Relaxed surfaces of Ta5Nb3O12 (P321)

Miller indices refer to the conventional cell with roughly a = 5.0 Å, c = 10.1 Å. A slab's termination, or an adsorbate's site, needn't be the most stable one. Unless it was free, the lattice is the bulk crystal's, which may come from another functional.

A (0001) slab (12 Nb, 48 O and 20 Ta atoms), relaxed in r2SCAN with the first 40 atoms held:
80
Lattice="5.1136 0 0 0 8.857 0 0 0 33.5179" pbc="T T F"
O 0.723 1.522 12.442
O 3.513 3.042 12.442
O 0.877 4.294 12.442
O 3.28 5.95 12.442
O 0.957 7.47 12.442
O 3.434 8.722 12.442
Nb 1.78 0 13.774
Nb 4.224 1.541 13.774
Nb 1.667 2.887 13.774
Nb 4.336 4.428 13.774
Nb 1.667 5.97 13.774
Nb 4.224 7.316 13.774
O 3.434 0.135 15.107
O 0.957 1.387 15.107
O 3.28 2.907 15.107
O 0.877 4.563 15.107
O 3.513 5.815 15.107
O 0.723 7.335 15.107
Ta 0 2.952 16.02
Ta 2.557 7.381 16.02
O 4.3 1.557 17.498
O 1.615 2.945 17.498
O 4.312 4.355 17.498
O 1.743 5.986 17.498
O 4.172 7.374 17.498
O 1.756 8.783 17.498
Ta 3.42 0 18.798
Ta 0.847 1.466 18.798
Ta 3.403 2.962 18.798
Ta 0.864 4.428 18.798
Ta 3.403 5.895 18.798
Ta 0.847 7.391 18.798
O 1.756 0.074 20.099
O 4.172 1.483 20.099
O 1.743 2.871 20.099
O 4.312 4.502 20.099
O 1.615 5.912 20.099
O 4.3 7.3 20.099
Ta 2.557 1.476 21.577
Ta 0 5.905 21.577
O 1.731 0.047 7.601
O 4.207 1.475 7.602
O 1.732 2.906 7.601
O 4.287 4.475 7.601
O 1.652 5.904 7.601
O 4.288 7.335 7.601
Ta 0.771 1.477 8.742
Ta 3.451 3.023 8.742
Ta 0.892 4.358 8.743
Ta 3.329 5.905 8.743
Ta 0.894 7.45 8.743
Ta 3.449 8.786 8.742
O 1.765 0.105 10.074
O 4.14 1.476 10.074
O 1.765 2.848 10.074
O 4.322 4.533 10.074
O 1.584 5.904 10.075
O 4.322 7.277 10.074
Ta 2.557 1.476 11.468
Ta 0 5.905 11.468
O 3.425 2.991 22.517
O 0.813 4.402 22.549
O 3.323 5.694 22.531
O 1.024 7.324 22.539
O 3.436 8.82 22.547
O 0.848 1.41 22.576
Nb 4.268 7.259 23.706
Nb 1.722 2.939 23.849
Nb 4.267 4.344 23.943
Nb 1.754 5.838 23.942
Nb 4.259 1.387 23.953
Nb 1.685 8.842 23.988
O 0.851 4.382 25.094
O 3.456 5.867 25.065
O 3.306 2.875 25.245
O 0.73 7.24 25.188
Ta 5.019 8.736 26.248
Ta 2.444 1.346 26.293
O 3.404 0.018 27.257
O 0.837 1.139 27.311
